Relaxed structures: amorphous Al0.5Zn0.5O0.91N0.23 on GaN

The learned potential PET-MAD made the insulator by melting and quenching. DFT then relaxed each cell, the stacks only partly.

A periodic stack with two interfaces, and hydrogen caps where the channel is cut (Al33Ga120H18N137O66Zn33), relaxed in r2SCAN:
407
Lattice="9.5674 5.5237 0 -9.5674 5.5237 0 0 0 48.7038" pbc="T T T"
Ga 4.836 2.796 0.028
Ga 1.568 8.213 0.064
Ga -1.574 8.272 0.101
Ga 1.589 2.782 0.291
Ga 6.395 5.54 0.322
N -0.006 1.846 0.631
N -3.173 1.881 0.555
N -4.842 4.582 0.594
N 1.598 4.636 0.586
N -6.364 7.364 0.583
N 1.567 10.12 0.6
N -1.597 4.6 0.662
N 4.789 4.625 0.681
N 7.978 4.614 0.712
N -0.027 7.336 0.73
N 3.195 7.305 0.667
N -3.193 7.359 0.684
Ga -4.794 4.602 2.543
Ga -0.021 1.837 2.604
Ga -3.189 1.878 2.577
Ga -7.969 4.602 2.557
Ga -1.594 4.609 2.571
Ga 1.592 4.636 2.585
Ga 4.767 4.602 2.629
Ga -6.362 7.346 2.591
Ga -3.186 7.355 2.602
Ga -0.001 7.356 2.625
Ga 3.195 7.357 2.582
Ga -1.581 10.118 2.65
N 0 0 3.237
N -4.784 2.762 3.237
N -1.595 2.762 3.237
N 1.595 2.762 3.237
N 4.784 2.762 3.237
N -6.378 5.524 3.237
N -3.189 5.524 3.237
N 0 5.524 3.237
N 3.189 5.524 3.237
N 6.378 5.524 3.237
N -1.595 8.286 3.237
N 1.595 8.286 3.237
Ga 0 0 5.194
Ga -4.784 2.762 5.194
Ga -1.595 2.762 5.194
Ga 1.595 2.762 5.194
Ga 4.784 2.762 5.194
Ga -6.378 5.524 5.194
Ga -3.189 5.524 5.194
Ga 0 5.524 5.194
Ga 3.189 5.524 5.194
Ga 6.378 5.524 5.194
Ga -1.595 8.286 5.194
Ga 1.595 8.286 5.194
N -3.189 1.841 5.835
N 0 1.841 5.835
N 3.189 1.841 5.835
N -7.973 4.603 5.835
N -4.784 4.603 5.835
N -1.595 4.603 5.835
N 1.595 4.603 5.835
N 4.784 4.603 5.835
N 7.973 4.603 5.835
N -3.189 7.365 5.835
N 0 7.365 5.835
N 3.189 7.365 5.835
Ga -3.189 1.841 7.792
Ga 0 1.841 7.792
Ga 3.189 1.841 7.792
Ga -7.973 4.603 7.792
Ga -4.784 4.603 7.792
Ga -1.595 4.603 7.792
Ga 1.595 4.603 7.792
Ga 4.784 4.603 7.792
Ga 7.973 4.603 7.792
Ga -3.189 7.365 7.792
Ga 0 7.365 7.792
Ga 3.189 7.365 7.792
N 0 0 8.432
N -4.784 2.762 8.432
N -1.595 2.762 8.432
N 1.595 2.762 8.432
N 4.784 2.762 8.432
N -6.378 5.524 8.432
N -3.189 5.524 8.432
N 0 5.524 8.432
N 3.189 5.524 8.432
N 6.378 5.524 8.432
N -1.595 8.286 8.432
N 1.595 8.286 8.432
Ga 0 0 10.389
Ga -4.784 2.762 10.389
Ga -1.595 2.762 10.389
Ga 1.595 2.762 10.389
Ga 4.784 2.762 10.389
Ga -6.378 5.524 10.389
Ga -3.189 5.524 10.389
Ga 0 5.524 10.389
Ga 3.189 5.524 10.389
Ga 6.378 5.524 10.389
Ga -1.595 8.286 10.389
Ga 1.595 8.286 10.389
N -3.189 1.841 11.029
N 0 1.841 11.029
N 3.189 1.841 11.029
N -7.973 4.603 11.029
N -4.784 4.603 11.029
N -1.595 4.603 11.029
N 1.595 4.603 11.029
N 4.784 4.603 11.029
N 7.973 4.603 11.029
N -3.189 7.365 11.029
N 0 7.365 11.029
N 3.189 7.365 11.029
H -3.189 1.841 12.049
H 0 1.841 12.049
H 3.189 1.841 12.049
H -7.973 4.603 12.049
H -1.595 4.603 12.049
H 4.784 4.603 12.049
H -3.189 7.365 12.049
H 0 7.365 12.049
H 3.189 7.365 12.049
H -3.189 1.841 16.009
H 0 1.841 16.009
H 3.189 1.841 16.009
H -7.973 4.603 16.009
H -1.595 4.603 16.009
H 4.784 4.603 16.009
H -3.189 7.365 16.009
H 0 7.365 16.009
H 3.189 7.365 16.009
N -3.189 1.841 17.029
N 0 1.841 17.029
N 3.189 1.841 17.029
N -7.973 4.603 17.029
N -4.784 4.603 17.029
N -1.595 4.603 17.029
N 1.595 4.603 17.029
N 4.784 4.603 17.029
N 7.973 4.603 17.029
N -3.189 7.365 17.029
N 0 7.365 17.029
N 3.189 7.365 17.029
Ga 0 0 17.669
Ga -4.784 2.762 17.669
Ga -1.595 2.762 17.669
Ga 1.595 2.762 17.669
Ga 4.784 2.762 17.669
Ga -6.378 5.524 17.669
Ga -3.189 5.524 17.669
Ga 0 5.524 17.669
Ga 3.189 5.524 17.669
Ga 6.378 5.524 17.669
Ga -1.595 8.286 17.669
Ga 1.595 8.286 17.669
N 0 0 19.626
N -4.784 2.762 19.626
N -1.595 2.762 19.626
N 1.595 2.762 19.626
N 4.784 2.762 19.626
N -6.378 5.524 19.626
N -3.189 5.524 19.626
N 0 5.524 19.626
N 3.189 5.524 19.626
N 6.378 5.524 19.626
N -1.595 8.286 19.626
N 1.595 8.286 19.626
Ga -3.189 1.841 20.266
Ga 0 1.841 20.266
Ga 3.189 1.841 20.266
Ga -7.973 4.603 20.266
Ga -4.784 4.603 20.266
Ga -1.595 4.603 20.266
Ga 1.595 4.603 20.266
Ga 4.784 4.603 20.266
Ga 7.973 4.603 20.266
Ga -3.189 7.365 20.266
Ga 0 7.365 20.266
Ga 3.189 7.365 20.266
N -3.189 1.841 22.223
N 0 1.841 22.223
N 3.189 1.841 22.223
N -7.973 4.603 22.223
N -4.784 4.603 22.223
N -1.595 4.603 22.223
N 1.595 4.603 22.223
N 4.784 4.603 22.223
N 7.973 4.603 22.223
N -3.189 7.365 22.223
N 0 7.365 22.223
N 3.189 7.365 22.223
Ga 0 0 22.863
Ga -4.784 2.762 22.863
Ga -1.595 2.762 22.863
Ga 1.595 2.762 22.863
Ga 4.784 2.762 22.863
Ga -6.378 5.524 22.863
Ga -3.189 5.524 22.863
Ga 0 5.524 22.863
Ga 3.189 5.524 22.863
Ga 6.378 5.524 22.863
Ga -1.595 8.286 22.863
Ga 1.595 8.286 22.863
N 0 0 24.82
N -4.784 2.762 24.82
N -1.595 2.762 24.82
N 1.595 2.762 24.82
N 4.784 2.762 24.82
N -6.378 5.524 24.82
N -3.189 5.524 24.82
N 0 5.524 24.82
N 3.189 5.524 24.82
N 6.378 5.524 24.82
N -1.595 8.286 24.82
N 1.595 8.286 24.82
Ga -3.179 1.862 25.432
Ga 4.771 4.587 25.413
Ga -1.572 10.116 25.427
Ga 3.184 1.838 25.476
Ga 0.009 1.853 25.48
Ga -4.782 4.621 25.459
Ga -1.604 4.611 25.477
Ga 1.583 4.603 25.482
Ga -3.197 7.358 25.492
Ga 0.011 7.371 25.507
Ga 3.181 7.372 25.451
Ga 1.596 10.115 25.501
N -3.149 1.846 27.424
N 3.176 1.835 27.407
N 0.034 1.891 27.418
N -4.791 4.626 27.381
N -1.632 4.614 27.402
N 1.587 4.638 27.444
N 4.791 4.586 27.362
N -3.221 7.361 27.438
N 3.214 7.372 27.374
N -1.573 10.131 27.384
N 0.013 7.393 27.47
N 1.571 10.098 27.456
Ga 6.388 5.506 27.724
Ga -4.765 2.791 27.942
Ga 3.212 5.54 27.97
Ga 0.007 0.051 28.058
Ga -1.55 2.79 28.093
Ga 1.637 2.79 28.114
Ga 4.746 2.754 28.106
Ga -6.41 5.524 28.059
Ga -3.22 5.527 28.146
Ga -0.052 5.535 28.068
Ga -1.625 8.279 28.06
Ga 1.647 8.261 28.217
O -4.774 2.824 29.796
O 3.533 5.549 29.81
O -0.177 0.235 29.855
O 4.547 2.918 29.91
O -1.412 2.989 29.922
O -6.319 5.3 29.875
O -0.413 5.588 29.883
O -1.935 8.479 29.852
O 1.797 2.935 29.952
N -3.327 5.429 30.079
N 1.977 8.019 30.098
Al -4.876 4.509 30.543
Al 3.609 7.205 30.507
Al -1.723 4.601 30.627
Zn 0.186 2.008 30.704
Al 3.146 3.963 30.732
Zn -3.452 7.443 30.67
Zn -0.764 9.578 30.749
Zn 0.824 6.701 30.844
Zn 1.977 9.884 31.107
O 1.765 4.885 31.779
O -5.564 4.145 32.103
O 4.288 6.946 32.146
O 4.222 4.068 32.214
N 0.384 9.806 32.223
N -1.468 4.512 32.464
O -3.229 7.576 32.63
O 0.051 1.881 32.686
O 0.118 6.801 32.733
Al 0.29 5.04 32.784
Al 5.102 5.499 32.873
Zn 8.762 5.669 32.886
O 6.843 5.241 32.986
Al 3.876 8.351 33.246
Zn -2.397 5.979 33.319
Al 0.55 8.392 33.375
Zn -4.911 7.992 33.461
Zn 2.754 4.663 33.68
Zn -1.728 3.164 33.777
O 2.238 8.316 33.867
Zn -2.453 9.011 33.882
O 2.897 2.143 34.036
Al 1.105 2.363 34.011
O 0.951 4.154 34.174
O 4.268 5.464 34.424
O -4.637 2.904 34.615
O -0.671 8.791 34.591
O -3.012 5.908 35.115
O -3.86 8.545 35.271
N -1.932 2.327 35.397
Zn -4.449 4.711 35.567
O -6.29 5.304 35.626
N 0.92 1.682 35.693
Zn 2.335 9.183 35.664
Al -6.824 6.96 35.754
Al -3.685 2.17 35.943
Zn 5.098 4.722 36.033
Al -3.194 7.189 36.338
Al -0.713 1.285 36.356
Al -0.545 9.016 36.366
Zn 1.14 3.475 36.696
O 8.521 5.121 36.725
O 3.047 2.89 36.804
N 1.151 8.349 36.856
N 5.596 6.216 37.035
Zn -1.847 3.718 37.145
Zn -0.026 6.602 37.142
N -1.666 7.765 37.149
O -0.154 4.73 37.155
N -3.93 3.655 37.261
O -4.474 6.537 37.434
O -1.038 1.966 37.989
Zn 7.136 5.775 38.169
Zn 4.117 2.741 38.32
Al -4.746 4.977 38.318
Zn 4.893 7.498 38.351
Al 1.924 8.517 38.536
O -6.524 4.538 38.854
O 3.062 7.191 38.934
Zn -1.577 8.464 38.952
O 0.458 8.396 39.486
O 6.977 4.516 39.678
O -3.269 2.19 39.786
Zn -0.441 2.268 39.798
O 3.169 4.107 39.752
O -3.706 5.105 39.817
O -4.631 7.718 39.931
Zn -7.551 5.56 40.147
Al 2.97 5.865 40.122
Al -2.745 3.759 40.462
O -1.714 7.243 40.493
O -1.054 3.884 40.57
Al -3.371 6.678 40.605
N 0.43 0.921 40.87
Al 3.591 2.9 41.029
O 4.591 5.972 40.951
O 1.513 6.361 41.024
Al 0.033 7.562 41.039
Al 5.882 4.623 41.069
Al 5.925 7.073 41.38
O -6.553 6.779 41.522
Zn 8.697 5.19 41.62
O 0.181 9.116 41.967
O -3.45 3.182 42.056
O 5.026 3.448 42.066
Al 1.418 1.741 42.176
O 2.119 3.474 42.186
N 6.857 5.679 42.258
O -3.477 6.443 42.393
Zn 1.066 5.328 42.564
O -0.344 6.726 42.815
Al -1.931 6.278 43.418
Al -4.151 7.868 43.379
Zn 0.762 8.384 43.593
Al -3.125 3.467 43.763
Al 2.316 3.408 43.987
N 1.05 1.972 44.054
Al 6.487 5.946 44.054
O -2.353 1.974 44.337
N -1.783 4.635 44.296
Zn -0.614 2.951 44.367
O 1.592 4.919 44.414
O -2.682 7.623 44.369
N 4.033 2.97 44.548
O -4.715 3.569 44.45
O 4.758 6.059 44.619
O 2.378 7.842 44.635
O 0.173 9.754 44.918
Al 4.079 7.63 45.12
Zn 0.705 0.622 45.339
O 6.698 4.747 45.38
Al 4.69 4.456 45.702
Zn -5.941 7.117 45.811
Zn 1.564 6.224 45.867
Zn 1.997 9.374 45.951
Al -1.247 9.818 45.985
Zn -4.704 4.59 46.126
Al -1.584 4.742 46.16
Zn -3.012 7.368 46.246
N -6.567 5.505 46.594
O -1.312 3.114 46.791
O 3.414 5.269 46.772
N -3.149 5.521 46.823
O -0.141 5.588 46.812
O 4.479 8.194 46.807
O 5.008 3 46.923
O 9.112 5.639 46.909
O 1.472 7.897 47.023
O -1.581 8.46 47.007
Ga -6.429 5.495 48.528
Ga -1.556 2.813 48.552
Ga 3.226 5.52 48.578
Ga -0.048 5.56 48.641
Ga 4.71 8.251 48.613
Ga -3.209 5.506 48.692
Ga 9.543 5.527 48.684

A periodic stack with two interfaces, and hydrogen caps where the channel is cut (Al33Ga120H18N137O66Zn33), relaxed in r2SCAN:
407
Lattice="9.5674 5.5237 0 -9.5674 5.5237 0 0 0 48.4975" pbc="T T T"
Ga 1.567 2.748 0.043
Ga 3.151 5.529 0.003
Ga 6.357 5.565 0.016
Ga 1.575 8.279 0.02
Ga -1.652 2.767 0.072
Ga 4.775 2.771 0.11
Ga -6.372 5.515 0.071
Ga 4.745 8.307 0.096
N 7.966 4.603 0.539
N -0.038 1.823 0.627
N -1.608 4.61 0.641
N 1.567 4.6 0.619
N -0.014 7.337 0.617
N -3.189 7.384 0.631
N 1.575 10.132 0.64
N 3.181 1.844 0.691
N -4.766 4.624 0.671
N 4.771 4.629 0.651
N 3.153 7.36 0.657
N 6.336 7.364 0.703
Ga -1.591 10.124 2.546
Ga -0.006 1.833 2.583
Ga 3.187 1.841 2.619
Ga -4.772 4.613 2.601
Ga -1.594 4.612 2.572
Ga 1.583 4.608 2.573
Ga 4.781 4.611 2.601
Ga -3.182 7.363 2.582
Ga -0.002 7.354 2.566
Ga 3.181 7.364 2.602
Ga 6.375 7.365 2.624
Ga 1.588 10.128 2.585
N 0 0 3.237
N -4.784 2.762 3.237
N -1.595 2.762 3.237
N 1.595 2.762 3.237
N 4.784 2.762 3.237
N -6.378 5.524 3.237
N -3.189 5.524 3.237
N 0 5.524 3.237
N 3.189 5.524 3.237
N 6.378 5.524 3.237
N -1.595 8.286 3.237
N 1.595 8.286 3.237
Ga 0 0 5.194
Ga -4.784 2.762 5.194
Ga -1.595 2.762 5.194
Ga 1.595 2.762 5.194
Ga 4.784 2.762 5.194
Ga -6.378 5.524 5.194
Ga -3.189 5.524 5.194
Ga 0 5.524 5.194
Ga 3.189 5.524 5.194
Ga 6.378 5.524 5.194
Ga -1.595 8.286 5.194
Ga 1.595 8.286 5.194
N -3.189 1.841 5.835
N 0 1.841 5.835
N 3.189 1.841 5.835
N -7.973 4.603 5.835
N -4.784 4.603 5.835
N -1.595 4.603 5.835
N 1.595 4.603 5.835
N 4.784 4.603 5.835
N 7.973 4.603 5.835
N -3.189 7.365 5.835
N 0 7.365 5.835
N 3.189 7.365 5.835
Ga -3.189 1.841 7.791
Ga 0 1.841 7.791
Ga 3.189 1.841 7.791
Ga -7.973 4.603 7.791
Ga -4.784 4.603 7.791
Ga -1.595 4.603 7.791
Ga 1.595 4.603 7.791
Ga 4.784 4.603 7.791
Ga 7.973 4.603 7.791
Ga -3.189 7.365 7.791
Ga 0 7.365 7.791
Ga 3.189 7.365 7.791
N 0 0 8.432
N -4.784 2.762 8.432
N -1.595 2.762 8.432
N 1.595 2.762 8.432
N 4.784 2.762 8.432
N -6.378 5.524 8.432
N -3.189 5.524 8.432
N 0 5.524 8.432
N 3.189 5.524 8.432
N 6.378 5.524 8.432
N -1.595 8.286 8.432
N 1.595 8.286 8.432
Ga 0 0 10.389
Ga -4.784 2.762 10.389
Ga -1.595 2.762 10.389
Ga 1.595 2.762 10.389
Ga 4.784 2.762 10.389
Ga -6.378 5.524 10.389
Ga -3.189 5.524 10.389
Ga 0 5.524 10.389
Ga 3.189 5.524 10.389
Ga 6.378 5.524 10.389
Ga -1.595 8.286 10.389
Ga 1.595 8.286 10.389
N -3.189 1.841 11.029
N 0 1.841 11.029
N 3.189 1.841 11.029
N -7.973 4.603 11.029
N -4.784 4.603 11.029
N -1.595 4.603 11.029
N 1.595 4.603 11.029
N 4.784 4.603 11.029
N 7.973 4.603 11.029
N -3.189 7.365 11.029
N 0 7.365 11.029
N 3.189 7.365 11.029
H -3.189 1.841 12.049
H 0 1.841 12.049
H 3.189 1.841 12.049
H -7.973 4.603 12.049
H -1.595 4.603 12.049
H 4.784 4.603 12.049
H -3.189 7.365 12.049
H 0 7.365 12.049
H 3.189 7.365 12.049
H -3.189 1.841 16.009
H 0 1.841 16.009
H 3.189 1.841 16.009
H -7.973 4.603 16.009
H -1.595 4.603 16.009
H 4.784 4.603 16.009
H -3.189 7.365 16.009
H 0 7.365 16.009
H 3.189 7.365 16.009
N -3.189 1.841 17.029
N 0 1.841 17.029
N 3.189 1.841 17.029
N -7.973 4.603 17.029
N -4.784 4.603 17.029
N -1.595 4.603 17.029
N 1.595 4.603 17.029
N 4.784 4.603 17.029
N 7.973 4.603 17.029
N -3.189 7.365 17.029
N 0 7.365 17.029
N 3.189 7.365 17.029
Ga 0 0 17.669
Ga -4.784 2.762 17.669
Ga -1.595 2.762 17.669
Ga 1.595 2.762 17.669
Ga 4.784 2.762 17.669
Ga -6.378 5.524 17.669
Ga -3.189 5.524 17.669
Ga 0 5.524 17.669
Ga 3.189 5.524 17.669
Ga 6.378 5.524 17.669
Ga -1.595 8.286 17.669
Ga 1.595 8.286 17.669
N 0 0 19.626
N -4.784 2.762 19.626
N -1.595 2.762 19.626
N 1.595 2.762 19.626
N 4.784 2.762 19.626
N -6.378 5.524 19.626
N -3.189 5.524 19.626
N 0 5.524 19.626
N 3.189 5.524 19.626
N 6.378 5.524 19.626
N -1.595 8.286 19.626
N 1.595 8.286 19.626
Ga -3.189 1.841 20.266
Ga 0 1.841 20.266
Ga 3.189 1.841 20.266
Ga -7.973 4.603 20.266
Ga -4.784 4.603 20.266
Ga -1.595 4.603 20.266
Ga 1.595 4.603 20.266
Ga 4.784 4.603 20.266
Ga 7.973 4.603 20.266
Ga -3.189 7.365 20.266
Ga 0 7.365 20.266
Ga 3.189 7.365 20.266
N -3.189 1.841 22.223
N 0 1.841 22.223
N 3.189 1.841 22.223
N -7.973 4.603 22.223
N -4.784 4.603 22.223
N -1.595 4.603 22.223
N 1.595 4.603 22.223
N 4.784 4.603 22.223
N 7.973 4.603 22.223
N -3.189 7.365 22.223
N 0 7.365 22.223
N 3.189 7.365 22.223
Ga 0 0 22.863
Ga -4.784 2.762 22.863
Ga -1.595 2.762 22.863
Ga 1.595 2.762 22.863
Ga 4.784 2.762 22.863
Ga -6.378 5.524 22.863
Ga -3.189 5.524 22.863
Ga 0 5.524 22.863
Ga 3.189 5.524 22.863
Ga 6.378 5.524 22.863
Ga -1.595 8.286 22.863
Ga 1.595 8.286 22.863
N 0 0 24.82
N -4.784 2.762 24.82
N -1.595 2.762 24.82
N 1.595 2.762 24.82
N 4.784 2.762 24.82
N -6.378 5.524 24.82
N -3.189 5.524 24.82
N 0 5.524 24.82
N 3.189 5.524 24.82
N 6.378 5.524 24.82
N -1.595 8.286 24.82
N 1.595 8.286 24.82
Ga 0.017 7.36 25.434
Ga -3.177 1.834 25.478
Ga -0.003 1.839 25.456
Ga 3.188 1.843 25.46
Ga -7.972 4.608 25.469
Ga -4.784 4.595 25.455
Ga -1.587 4.599 25.462
Ga 1.598 4.605 25.471
Ga 4.784 4.613 25.507
Ga 7.978 4.628 25.456
Ga -3.211 7.359 25.452
Ga 3.186 7.364 25.476
N -0.014 1.832 27.381
N 3.188 1.863 27.39
N -7.96 4.618 27.396
N -4.749 4.567 27.376
N -1.557 4.612 27.409
N 1.589 4.619 27.415
N 6.437 7.323 27.428
N 0.013 7.379 27.418
N 3.164 7.373 27.43
N -1.565 10.131 27.43
N 4.788 4.636 27.472
N -3.216 7.368 27.47
Ga -1.602 8.29 27.793
Ga -1.573 2.765 28.046
Ga 1.571 2.757 28
Ga -6.332 5.54 28.036
Ga -3.183 5.488 28.028
Ga 4.817 8.221 28.027
Ga 4.73 2.792 28.114
Ga -9.529 5.543 28.118
Ga 0.026 5.544 28.062
Ga 3.17 5.553 28.125
Ga 1.606 8.33 28.061
Ga 6.407 5.505 28.177
O 1.361 2.778 29.825
O -3.067 5.22 29.847
O 4.92 8.01 29.814
O 4.498 2.841 29.943
O -1.296 2.968 29.939
N -6.285 5.377 29.877
O 2.863 5.517 29.925
O -0.27 5.837 29.927
O 1.278 8.5 29.931
N 0.187 0.161 30.015
O 6.641 5.249 29.981
Zn -4.752 4.323 30.437
Al -7.861 4.697 30.549
Al -1.549 4.68 30.522
Al 0.049 1.915 30.626
Zn 2.76 3.804 30.7
Al 0.199 7.371 30.895
Zn 5.5 4.101 31.033
Zn -1.211 10.283 31.013
Zn -5.843 6.823 31.108
O -1.312 8.218 31.165
Zn 5.647 7.279 31.413
Zn 2.741 6.388 31.686
O 2.813 2.641 32.19
O -1.475 4.671 32.245
O -7.357 4.757 32.205
O -4.491 3.613 32.269
O 4.418 5.916 32.263
O 0.023 1.855 32.423
N 1.081 6.897 32.449
O 6.885 6.516 32.689
N 5.959 3.648 32.836
O -4.918 6.145 32.865
Al -1.794 8.622 32.893
Al -5.809 4.539 33.006
Zn 0.134 5.312 33.024
N -0.673 10.064 33.138
Al 1.515 2.398 33.316
Zn -3.028 4.569 33.284
Al -1.129 0.777 33.44
Al 5.634 5.402 33.455
Al -4.088 7.542 33.602
O -2.261 7.178 33.86
Zn 1.131 10.233 33.923
O 1.146 3.992 33.967
Zn 1.774 7.38 34.251
O 2.975 9.111 34.318
O 1.716 1.116 34.492
O -3.667 4.502 35.026
O 5.558 5.823 35.116
O -1.271 0.972 35.189
O -4.447 7.751 35.291
Zn -5.249 3.729 35.702
Al 1.345 4.438 35.662
Zn -2.613 7.437 35.837
N 1.585 6.366 35.893
O 2.46 3.099 36.216
Al 1.936 1.231 36.26
O -8.409 4.906 36.307
N -0.362 4.474 36.45
Al 6.678 6.298 36.363
Zn -2.444 4.7 36.493
Al 9.185 5.714 36.503
Al 4.122 2.587 36.669
Zn 3.128 6.961 36.997
O -2.353 2.454 37.091
Al 0.022 6.195 37.077
O -6.076 6.432 37.129
O 7.776 5.045 37.241
O 0.435 1.617 37.263
N -1.539 7.158 37.305
Al -0.683 3.009 37.467
N 3.779 8.826 37.507
O 5.403 6.505 37.693
Zn 1.775 9.109 37.725
O 5.048 3.457 37.787
Zn -1.15 8.893 38.092
Al -3.781 2.772 38.241
N -3.568 4.747 38.212
Al -5.392 5.088 38.193
O 3.092 5.515 38.269
Al 4.769 5.023 38.41
O 0.473 6.071 38.788
Zn -2.255 5.971 38.999
O -0.592 3.436 39.169
N 0.504 8.856 39.167
Al 1.849 5.186 39.416
O -6.307 5.263 39.721
Zn 1.037 2.263 39.784
O 2.393 3.51 39.838
O -3.18 2.289 39.876
O 5.021 4.849 40.155
Al 0.287 7.265 40.315
Zn 1.475 10.112 40.252
Al -1.534 2.625 40.416
O -0.355 1.251 40.474
N -1.554 6.611 40.75
Al 3.89 3.647 40.865
O 1.767 6.184 40.856
Zn 5.614 6.465 40.981
Zn -5.227 5.842 41.21
Zn -3.07 7.563 41.215
N -4.866 7.71 41.601
O 0.604 8.14 41.886
O -1.612 3.386 42.007
Zn 9.094 5.654 42.035
O -8.232 5.152 42.142
O 3.251 4.453 42.277
O -4.215 4.588 42.302
Zn -2.242 5.248 42.274
O 4.235 7.091 42.276
Al 2.68 6.089 42.378
O 7.328 6.199 42.465
Al 1.423 9.148 43.089
Al -4.85 3.138 43.162
Al -1.889 2.267 43.349
Zn -0.161 7.09 43.343
Zn 3.899 2.99 43.435
Zn 5.652 5.953 43.669
Zn -6.354 5.596 43.777
O 1.706 6.44 43.795
N 3.114 9.249 43.883
O -1.653 6.203 44.04
N -3.519 2.311 44.233
O 0.129 9.043 44.264
N 2.813 1.725 44.41
O -0.489 2.309 44.387
O 4.976 4.397 44.402
Zn 0.885 1.28 45.23
Zn 1.608 6.024 45.659
Zn -0.486 3.659 45.781
Al -1.63 6.387 45.824
Zn -6.323 3.724 45.863
Al -3.422 2.062 46.05
Al 0.068 9.146 45.972
Al 4.688 4.641 46.083
Al -6.317 7.328 46.168
N -0.095 5.43 46.438
O -1.299 8.112 46.547
O 0.098 10.84 46.517
O 3.213 5.456 46.631
O -3.022 5.791 46.638
O 1.559 8.367 46.643
O 1.656 2.474 46.728
O 4.519 2.96 46.742
O -6.253 5.635 46.737
O 5.983 5.794 46.651
O -1.909 2.643 46.755
O -4.838 2.824 46.759
Ga 0.014 0.019 48.384
Ga -3.196 5.528 48.405
Ga -0.03 5.49 48.363
Ga -1.599 8.25 48.439
